Relaxed surfaces of MoTeSc23Se23S24 (P1)

Miller indices refer to the conventional cell with roughly a = 11.7 Å, b = 10.3 Å, c = 14.0 Å, alpha = 70.9°, beta = 77.5°, gamma = 87.8°. A slab's termination, or an adsorbate's site, needn't be the most stable one. Unless it was free, the lattice is the bulk crystal's, which may come from another functional.

A (011) slab (2 Mo, 48 S, 46 Sc, 46 Se and 2 Te atoms, net moment 6 μB), relaxed in r2SCAN with the first 72 atoms held:
144
Lattice="11.6443 0 0 2.5901 14.2132 0 0 0 31.9387" pbc="T T F"
S 2.799 1.203 12.291
S 6.694 1.218 12.283
S 10.598 1.243 12.288
S 4.148 8.241 12.31
S 8.01 8.217 12.301
S 11.928 8.172 12.271
Se 2.085 5.234 12.724
Se 5.954 5.226 12.725
Se 9.824 5.228 12.725
Se 7.211 12.412 12.783
Te 11.258 12.447 12.753
Se 3.247 12.474 12.941
Sc 0.913 2.731 12.986
Sc 4.767 2.691 12.982
Sc 8.642 2.723 12.983
Sc 10.025 9.649 13.042
Sc 2.197 9.704 13.037
Sc 6.126 9.742 13.005
Mo 13.16 14 14.308
Sc 4.101 6.583 14.383
Sc 7.945 6.566 14.38
Sc 11.854 6.553 14.384
Sc 5.296 13.74 14.384
Sc 9.168 13.791 14.397
Se 2.912 4.045 14.633
Se 6.769 4.036 14.638
Se 10.666 4.048 14.63
Se 11.908 10.837 14.643
Se 4.223 11.069 14.605
Se 8.093 11.112 14.583
S 0.829 1.124 15.104
S 4.672 1.051 15.087
S 8.596 1.092 15.064
S 2.172 8.03 15.096
S 9.915 8.008 15.093
S 6.047 8.079 15.091
S 13.384 13.234 16.835
S 9.502 13.251 16.947
S 4.346 6.118 17.022
S 8.203 6.118 17.027
S 12.104 6.115 17.027
S 5.611 13.235 16.962
Se 3.593 10.164 17.423
Se 7.458 10.206 17.423
Se 11.33 10.182 17.398
Se 2.268 3.108 17.467
Se 6.141 3.116 17.465
Se 10.027 3.129 17.46
Sc 8.909 0.514 17.628
Sc 1.11 0.51 17.678
Sc 4.996 0.521 17.68
Sc 2.432 7.595 17.728
Sc 6.299 7.626 17.718
Sc 10.181 7.595 17.726
Sc 13.298 11.547 18.951
Sc 5.544 11.553 19.042
Sc 9.432 11.564 19.027
Sc 4.268 4.448 19.106
Sc 12.028 4.445 19.086
Sc 8.139 4.453 19.096
Se 3.119 1.846 19.309
Se 7.013 1.841 19.286
Se 10.865 1.831 19.283
Se 4.404 8.979 19.34
Se 8.283 8.99 19.319
Se 12.16 8.991 19.335
S 3.604 13.042 19.715
S 7.513 13.047 19.736
S 11.417 13.039 19.705
S 2.362 5.939 19.813
S 10.118 5.936 19.816
S 6.229 5.957 19.811
S 10.369 3.453 7.548
S 2.608 3.441 7.58
S 6.485 3.452 7.573
S 3.947 10.54 7.637
S 7.82 10.548 7.637
S 11.705 10.54 7.633
Se 0.366 0.171 7.841
Se 1.629 7.303 7.842
Se 5.505 7.307 7.845
Se 9.38 7.307 7.836
Se 4.247 0.214 7.88
Se 8.114 0.22 7.851
Sc 4.544 4.712 8.489
Sc 8.425 4.714 8.481
Sc 12.313 4.71 8.481
Sc 5.881 11.816 8.545
Sc 9.765 11.801 8.545
Sc 13.65 11.79 8.545
Sc 6.479 1.695 9.542
Sc 10.356 1.689 9.467
Sc 2.601 1.694 9.561
Sc 3.957 8.77 9.609
Sc 7.833 8.774 9.6
Sc 11.719 8.769 9.595
Se 2.55 6.345 9.835
Se 10.305 6.35 9.825
Se 6.427 6.353 9.837
Se 11.626 13.45 9.859
Se 3.846 13.47 9.867
Se 7.74 13.453 9.878
S 0.628 3.107 10.382
S 4.531 3.117 10.399
S 8.429 3.104 10.379
S 5.877 10.21 10.45
S 2.007 10.196 10.459
S 9.765 10.192 10.457
S 8.339 3.926 21.638
S 5.801 11.14 21.629
S 9.685 11.144 21.626
S 13.611 11.144 21.612
S 12.283 3.995 21.67
S 4.48 4.055 21.689
Te 11.772 7.835 22.122
Se 2.614 0.782 22.201
Se 6.489 0.777 22.198
Se 10.374 0.772 22.2
Se 7.818 7.906 22.205
Se 3.911 7.967 22.259
Sc 10.241 5.289 22.486
Sc 6.458 5.435 22.515
Sc 11.65 12.518 22.483
Sc 3.844 12.55 22.502
Sc 7.73 12.558 22.474
Sc 2.523 5.49 22.58
Mo 2.012 9.524 23.44
Sc 0.619 2.39 23.562
Sc 4.48 2.426 23.565
Sc 8.35 2.358 23.578
Sc 5.782 9.56 23.553
Sc 9.658 9.567 23.551
Se 4.887 6.933 24.199
Se 8.717 6.87 24.167
Se 6.121 14.03 24.194
Se 9.99 13.994 24.181
Se 13.866 14.014 24.198
Se 12.859 7.168 24.396
S 11.703 10.75 24.382
S 10.298 3.645 24.473
S 2.535 3.675 24.493
S 6.435 3.66 24.484
S 3.827 10.817 24.455
S 7.732 10.818 24.47

A (011) slab (2 Mo, 48 S, 46 Sc, 46 Se and 2 Te atoms, net moment 6 μB), relaxed in r2SCAN with the first 72 atoms held:
144
Lattice="11.6443 0 0 2.5901 14.2132 0 0 0 31.8299" pbc="T T F"
S 10.392 3.323 12.014
S 2.619 3.325 12.141
S 6.51 3.34 12.126
S 3.944 10.42 12.2
S 7.801 10.42 12.206
S 11.702 10.417 12.205
Se 0.601 0.253 12.601
Se 4.466 0.295 12.602
Se 8.338 0.271 12.576
Se 1.866 7.41 12.646
Se 5.739 7.418 12.644
Se 9.625 7.432 12.639
Sc 8.507 4.816 12.807
Sc 4.594 4.823 12.858
Sc 12.352 4.813 12.857
Sc 5.897 11.928 12.897
Sc 9.779 11.897 12.905
Sc 13.674 11.898 12.906
Sc 10.306 1.636 14.129
Sc 2.552 1.642 14.221
Sc 6.44 1.653 14.205
Sc 11.626 8.747 14.265
Sc 3.866 8.751 14.285
Sc 7.737 8.755 14.275
Se 2.717 6.148 14.487
Se 6.611 6.143 14.465
Se 10.463 6.133 14.462
Se 4.002 13.281 14.518
Se 7.88 13.292 14.498
Se 11.758 13.294 14.513
S 0.612 3.131 14.894
S 4.521 3.136 14.915
S 8.425 3.128 14.883
S 1.96 10.242 14.991
S 9.716 10.238 14.995
S 5.827 10.259 14.989
S 6.694 1.218 16.847
S 11.928 8.172 16.835
S 2.799 1.203 16.855
S 10.598 1.243 16.852
S 4.148 8.241 16.873
S 8.01 8.217 16.864
Se 2.085 5.234 17.288
Se 5.954 5.226 17.288
Se 9.824 5.228 17.289
Se 7.211 12.412 17.347
Te 11.258 12.447 17.317
Sc 0.913 2.731 17.549
Sc 4.767 2.691 17.545
Sc 8.642 2.723 17.547
Se 3.247 12.474 17.505
Sc 10.025 9.649 17.605
Sc 2.197 9.704 17.601
Sc 6.126 9.742 17.568
Sc 4.101 6.583 18.947
Sc 7.945 6.566 18.944
Sc 11.854 6.553 18.948
Sc 5.296 13.74 18.947
Mo 13.16 14 18.872
Sc 9.168 13.791 18.96
Se 8.093 11.112 19.147
Se 2.912 4.045 19.196
Se 6.769 4.036 19.201
Se 10.666 4.048 19.194
Se 11.908 10.837 19.207
Se 4.223 11.069 19.168
S 8.596 1.092 19.628
S 0.829 1.124 19.667
S 4.672 1.051 19.65
S 2.172 8.03 19.66
S 9.915 8.008 19.657
S 6.047 8.079 19.655
S 10.15 5.625 7.423
S 2.368 5.608 7.476
S 6.256 5.642 7.466
S 11.541 12.623 7.477
S 3.747 12.698 7.484
S 7.631 12.668 7.489
Te 8.094 2.503 7.594
Se 5.282 9.441 7.697
Se 9.18 9.444 7.694
Se 13.074 9.443 7.703
Se 3.991 2.365 7.756
Se 11.831 2.515 7.979
Sc 4.303 6.876 8.386
Sc 8.188 6.915 8.366
Sc 12.094 6.896 8.373
Sc 5.699 13.946 8.397
Sc 9.617 13.894 8.402
Sc 13.443 13.925 8.439
Mo 10.143 4.035 9.352
Sc 7.636 10.929 9.448
Sc 2.32 3.827 9.451
Sc 6.258 3.903 9.465
Sc 3.771 10.927 9.456
Sc 11.534 10.898 9.461
Se 8.855 1.244 9.736
Se 5.024 1.395 9.683
Se 2.321 8.529 9.732
Se 6.196 8.537 9.719
Se 10.083 8.521 9.714
Se 1.128 1.279 9.806
S 4.286 5.283 10.292
S 8.223 5.339 10.278
S 12.007 5.335 10.296
S 5.685 12.346 10.308
S 9.57 12.307 10.31
S 13.449 12.315 10.317
S 13.343 13.262 21.352
S 8.177 6.144 21.54
S 12.083 6.134 21.542
S 4.32 6.154 21.543
S 5.58 13.287 21.497
S 9.464 13.298 21.484
Se 2.414 2.894 22.125
Se 6.289 2.936 22.085
Se 10.179 2.931 22.084
Se 3.745 9.993 22.052
Se 7.601 10.031 22.051
Se 11.483 9.975 22.064
Sc 1.011 0.469 22.335
Sc 8.837 0.486 22.309
Sc 4.92 0.505 22.366
Sc 10.122 7.544 22.384
Sc 2.359 7.569 22.394
Sc 6.241 7.587 22.391
Sc 13.336 11.648 23.293
Sc 12.061 4.544 23.449
Sc 8.167 4.553 23.446
Sc 5.575 11.664 23.39
Sc 9.462 11.669 23.374
Sc 4.304 4.562 23.454
Se 7.22 1.934 24.05
Se 11.067 1.92 24.064
Se 3.361 1.972 24.119
Se 4.632 9.073 24.084
Se 8.503 9.062 24.051
Se 12.405 9.07 24.092
S 11.426 12.92 24.25
S 3.602 12.918 24.262
S 7.523 12.923 24.303
S 2.353 5.813 24.36
S 6.24 5.822 24.369
S 10.117 5.807 24.358

A (010) slab (2 Mo, 48 S, 46 Sc, 46 Se and 2 Te atoms, net moment 6 μB), relaxed in r2SCAN with the first 72 atoms held:
144
Lattice="11.6443 0 0 2.9921 13.6493 0 0 0 32.4169" pbc="T T F"
S 1.014 1.682 12.384
S 4.923 1.7 12.395
S 8.827 1.673 12.378
S 6.449 8.548 12.439
S 2.574 8.516 12.476
S 10.317 8.498 12.489
Se 2.487 4.855 12.676
Se 6.356 4.85 12.682
Se 10.226 4.851 12.681
Se 3.995 11.665 12.698
Se 7.86 11.696 12.67
Se 11.732 11.661 12.667
Sc 2.954 0.138 12.919
Sc 6.842 0.136 12.9
Sc 10.708 0.071 12.857
Sc 4.503 6.976 12.953
Sc 8.348 6.961 12.963
Sc 12.256 6.955 12.974
Sc 1.315 3.218 14.587
Sc 5.169 3.186 14.612
Sc 9.044 3.21 14.591
Sc 2.834 10.01 14.685
Sc 6.701 10.026 14.658
Sc 10.583 10.009 14.685
Se 3.314 5.304 14.879
Se 7.171 5.301 14.889
Se 11.068 5.305 14.876
Se 4.806 12.123 14.905
Se 8.685 12.117 14.882
Se 12.562 12.129 14.892
S 3.201 1.631 15.133
S 7.096 1.636 15.117
S 11 1.658 15.103
S 4.748 8.452 15.189
S 8.606 8.456 15.193
S 12.506 8.453 15.194
S 1.231 3.507 17.23
S 8.998 3.457 17.223
S 5.074 3.442 17.267
S 2.764 10.241 17.338
S 10.52 10.241 17.343
S 6.631 10.252 17.325
Te 12.063 13.441 17.51
Mo 10.972 1.989 17.571
Se 2.67 6.573 17.582
Se 6.543 6.577 17.575
Se 10.429 6.583 17.562
Se 8.015 13.437 17.556
Se 4.051 13.591 17.628
Sc 3.108 1.853 17.805
Sc 6.98 1.898 17.779
Sc 8.541 8.669 17.84
Sc 12.43 8.656 17.838
Sc 4.67 8.673 17.85
Sc 1.512 4.832 19.521
Sc 5.398 4.84 19.515
Sc 9.311 4.8 19.482
Sc 3.001 11.645 19.603
Sc 10.829 11.608 19.644
Sc 6.93 11.65 19.553
Se 2.035 0.065 19.802
Se 5.905 0.081 19.757
Se 3.521 6.923 19.787
Se 7.415 6.904 19.774
Se 11.267 6.894 19.778
S 11.196 3.17 19.933
S 3.423 3.259 20.024
S 7.314 3.26 20.003
Se 12.712 13.572 19.99
S 12.732 10.006 20.1
S 4.952 10.083 20.08
S 8.814 10.059 20.091
Te 11.824 10.205 7.088
S 8.736 0.02 7.524
S 7.795 13.444 7.536
S 3.852 13.51 7.52
Se 10.018 3.193 7.611
S 6.47 6.594 7.569
S 2.591 6.674 7.624
Se 7.461 9.889 7.634
Se 5.993 3.01 7.658
Se 2.162 3.074 7.679
S 10.37 6.785 7.661
Se 3.67 10.157 7.816
Sc 9.825 12.23 8.202
Mo 13.565 12.157 8.2
Sc 4.507 5.262 8.347
Sc 8.433 5.319 8.331
Sc 12.263 5.309 8.337
Sc 5.798 12.101 8.285
Sc 1.077 1.395 9.632
Sc 4.957 1.377 9.63
Sc 8.88 1.411 9.63
Sc 6.544 8.199 9.637
Sc 2.679 8.204 9.725
Se 12.262 10.211 9.671
Se 8.53 10.27 9.73
Se 6.915 3.515 9.802
Sc 10.395 8.123 9.835
Se 3.019 3.494 9.873
Se 10.77 3.523 9.857
Se 4.661 10.212 10.002
S 5.985 13.528 10.318
S 9.907 13.546 10.309
S 13.779 13.489 10.254
S 4.603 6.683 10.378
S 8.43 6.666 10.409
S 12.38 6.673 10.417
S 1.379 5.032 22.094
S 9.198 5.019 22.086
S 5.293 5.056 22.095
S 6.829 11.898 22.144
S 10.701 11.842 22.205
S 2.95 11.858 22.185
Se 1.437 1.448 22.593
Se 9.226 1.427 22.62
Se 5.32 1.465 22.555
Se 10.749 8.244 22.638
Se 2.982 8.256 22.633
Se 6.867 8.256 22.612
Sc 11.1 3.517 22.841
Sc 3.334 3.56 22.798
Sc 7.22 3.553 22.79
Sc 4.892 10.389 22.851
Sc 8.738 10.377 22.858
Sc 12.651 10.356 22.882
Sc 1.446 6.484 24.115
Sc 5.349 6.499 24.121
Sc 9.229 6.468 24.114
Sc 3.019 13.328 24.194
Sc 6.91 13.348 24.17
Sc 10.797 13.308 24.214
Se 2.288 1.908 24.784
Se 6.154 1.875 24.762
Se 10.025 1.868 24.84
Se 3.845 8.742 24.81
Se 7.701 8.704 24.81
Se 11.583 8.708 24.832
S 7.277 5.136 24.868
S 11.157 5.127 24.892
S 3.393 5.162 24.872
S 4.967 11.998 24.934
S 8.82 11.981 24.942
S 12.728 11.959 24.96
